Relaxed surfaces of Er2O2Te (C2/c)

Miller indices refer to the conventional cell with roughly a = 12.9 Å, b = 3.9 Å, c = 7.7 Å, beta = 107.5°. A slab's termination, or an adsorbate's site, needn't be the most stable one. Unless it was free, the lattice is the bulk crystal's, which may come from another functional.

A (100) slab (24 Er, 24 O and 12 Te atoms), relaxed in r2SCAN:
60
Lattice="7.7087 0 0 0 7.84 0 0 0 33.9208" pbc="T T F"
Te 1.923 0.014 7.853
Te 5.778 3.929 7.853
Er 3.853 1.98 9.699
Er 7.706 1.965 9.7
Er 3.849 5.899 9.697
Er 7.703 5.884 9.697
O 3.901 0.028 10.733
O 0.046 3.916 10.735
O 3.8 3.948 10.734
O 7.654 7.835 10.733
O 5.784 1.931 10.769
O 1.929 2.014 10.768
O 1.916 5.851 10.767
O 5.771 5.932 10.767
Er 1.923 0.012 11.727
Er 5.777 3.932 11.729
Er 5.777 0.011 11.873
Er 1.923 3.933 11.874
Te 3.739 6.214 13.848
Te 0.09 1.64 13.851
Te 3.945 2.294 13.85
Te 7.594 5.56 13.856
Er 5.746 0.011 15.898
Er 1.898 3.909 15.9
Er 5.753 3.93 15.909
Er 1.892 7.829 15.908
O 1.898 1.946 16.941
O 5.759 1.973 16.941
O 1.894 5.861 16.94
O 5.741 5.9 16.94
O 3.82 0.014 16.98
O 3.824 3.939 16.98
O 7.686 3.9 16.981
O 7.668 7.827 16.98
Er 7.68 1.949 18.022
Er 3.826 1.971 18.013
Er 3.82 5.891 18.021
Er 7.674 5.87 18.012
Te 5.628 0.32 20.07
Te 1.979 3.586 20.073
Te 5.832 4.24 20.064
Te 1.773 7.506 20.071
Er 7.65 1.949 22.048
Er 3.795 5.867 22.047
Er 3.795 1.948 22.193
Er 7.65 5.868 22.192
O 7.643 0.029 23.152
O 1.817 1.932 23.188
O 5.773 1.965 23.188
O 3.802 3.949 23.154
O 7.655 3.868 23.153
O 1.918 5.852 23.187
O 5.672 5.883 23.186
O 3.789 7.786 23.152
Er 1.869 3.901 24.223
Er 5.724 3.916 24.224
Er 1.865 7.82 24.222
Er 5.72 7.835 24.221
Te 3.794 1.946 26.068
Te 7.649 5.871 26.068

A (100) slab (12 Er, 12 O and 6 Te atoms), relaxed in r2SCAN with the first 10 atoms held:
30
Lattice="3.92 0 0 0 7.7087 0 0 0 31.8707" pbc="T T F"
Er 1.95 3.843 13.854
Er 1.97 7.697 13.854
O 1.943 1.916 14.932
O 3.903 3.844 14.889
O 1.977 5.771 14.932
O 0.017 7.698 14.889
Er 3.91 1.917 15.967
Er 0.01 5.772 15.967
Te 1.622 3.833 18.017
Te 2.298 7.687 18.017
Er 3.909 1.929 7.669
Er 0.011 5.783 7.669
O 1.943 1.929 8.633
O 1.977 5.783 8.633
O 0 0.002 8.678
O 0 3.856 8.678
Er 1.96 0.002 9.765
Er 1.96 3.856 9.765
Te 3.593 1.928 11.738
Te 0.327 5.782 11.738
Er 0 1.907 20.133
Er 0 5.761 20.133
O 1.96 1.907 21.127
O 1.96 5.761 21.127
O 3.906 3.834 21.16
O 0.014 7.689 21.16
Er 1.953 3.834 22.245
Er 1.967 7.689 22.245
Te 3.918 1.907 24.301
Te 0.002 5.762 24.301

A (20-1) slab (12 Er, 12 O and 6 Te atoms), relaxed in r2SCAN:
30
Lattice="3.92 0 0 1.96 8.5017 0 0 0 30.7441" pbc="T T F"
O 1.96 8.217 7.671
Te 1.83 4.464 8.294
Er 3.911 1.797 8.434
Er 3.89 7.47 8.35
O 1.96 1.004 9.061
O 3.906 2.222 10.536
Er 3.91 4.366 11.08
Te 2.305 7.185 11.12
Er 1.948 1.497 11.241
O 1.946 3.605 11.842
O 3.939 4.906 13.25
Er 3.928 6.994 13.945
Te 3.593 1.309 13.987
Er 1.974 4.149 13.961
O 1.976 6.247 14.647
O 3.904 7.516 16.097
Er 1.946 1.113 16.783
Te 4.247 3.953 16.757
Er 1.952 6.769 16.799
O 3.901 0.356 17.495
O 1.974 1.656 18.903
Er 1.972 3.764 19.503
Te 3.575 6.578 19.624
Er 3.93 0.896 19.664
O 3.934 3.04 20.208
O 1.96 4.257 21.683
Er 3.929 3.464 22.311
Er 1.99 6.293 22.394
Te 2.09 0.798 22.451
O 3.919 5.546 23.073

A (201) slab (24 Er, 24 O and 12 Te atoms), relaxed in r2SCAN with the first 22 atoms held:
60
Lattice="7.84 0 0 -1.96 11.4477 0 0 0 27.8323" pbc="T T F"
Te 1.622 6.592 11.824
Te 5.542 6.592 11.824
O 1.977 0.07 12.365
O 5.897 0.07 12.365
Er -0.01 9.314 12.506
Er 3.91 9.314 12.506
Er 0.01 0.633 13.234
Er 3.93 0.633 13.234
O 1.943 9.876 13.375
O 5.863 9.876 13.375
Te 2.298 3.355 13.916
Te 6.218 3.355 13.916
O -0.017 8.281 14.458
O 3.903 8.281 14.458
Er 0.01 6.077 14.598
Er 3.93 6.077 14.598
Er 1.95 8.843 15.326
Er 5.87 8.843 15.326
O 1.977 6.639 15.467
O 5.897 6.639 15.467
Te 1.622 0.118 16.008
Te 5.542 0.118 16.008
Te -0.006 2.267 7.388
O 1.93 6.634 8.266
O 5.902 6.635 8.257
Er 1.817 4.485 8.484
Er 6.009 4.482 8.481
O 3.91 4.857 9.103
Er 3.943 7.12 9.081
Er 0.02 7.276 9.121
O -0.018 5.104 9.424
Te 2.1 9.923 9.675
Te 6.004 9.833 9.802
O 1.968 3.281 10.292
O 5.893 3.281 10.297
Er 1.94 1.001 10.407
Er 5.95 1.008 10.406
Er 3.927 3.83 11.133
O 3.95 1.633 11.206
Er 0.01 3.83 11.231
O 0.033 1.642 11.294
O 0.033 5.072 16.539
Er 0.01 2.88 16.598
O 3.947 5.07 16.621
Er 3.916 2.879 16.698
Er 1.942 5.711 17.425
Er 5.945 5.695 17.426
O 1.963 3.433 17.544
O 5.887 3.422 17.529
Te 0.162 8.363 18.034
Te 4.068 8.191 18.168
O -0.022 1.605 18.405
O 3.897 1.856 18.731
Er 5.899 10.878 18.708
Er 1.961 11.045 18.751
Er 6.001 2.222 19.343
Er 1.804 2.232 19.353
O 1.915 0.085 19.579
O 5.892 0.068 19.561
Te -0.028 4.447 20.44

A (310) slab (16 Er, 16 O and 8 Te atoms), relaxed in r2SCAN:
40
Lattice="7.7087 0 0 1.906 8.5547 0 0 0 25.2992" pbc="T T F"
O 5.784 1.006 7.642
O 1.907 1.039 7.695
Te 7.701 5.442 7.804
Er 7.697 0.23 8.35
Er 3.847 0.299 8.365
Er 1.864 3.095 8.476
Er 5.833 3.083 8.451
Te 3.845 6.083 8.594
O 3.853 2.34 9.096
O 7.697 2.221 9.191
O 1.914 3.61 10.589
O 5.782 3.589 10.556
Te 7.691 8.282 10.871
Er 1.927 5.723 11.201
Er 5.765 5.718 11.184
Er 7.698 2.837 11.325
Er 3.852 2.85 11.282
Te 1.957 0.249 11.453
O 3.847 4.937 11.981
O 7.697 4.93 11.956
O 1.918 6.319 13.343
O 5.768 6.312 13.319
Te 5.752 2.445 13.846
Er 1.917 8.412 13.974
Er 5.762 8.399 14.017
Er 3.85 5.531 14.115
Er 7.688 5.526 14.098
Te 1.924 2.967 14.428
O 7.701 7.639 14.711
O 3.833 7.66 14.744
O 7.721 0.474 16.108
O 3.856 0.355 16.203
Te 5.77 5.166 16.705
Er 3.782 8.166 16.848
Er 7.75 8.154 16.823
Er 3.861 2.395 16.934
Er 7.721 2.464 16.95
Te 1.913 5.807 17.495
O 5.802 1.656 17.604
O 1.925 1.689 17.657
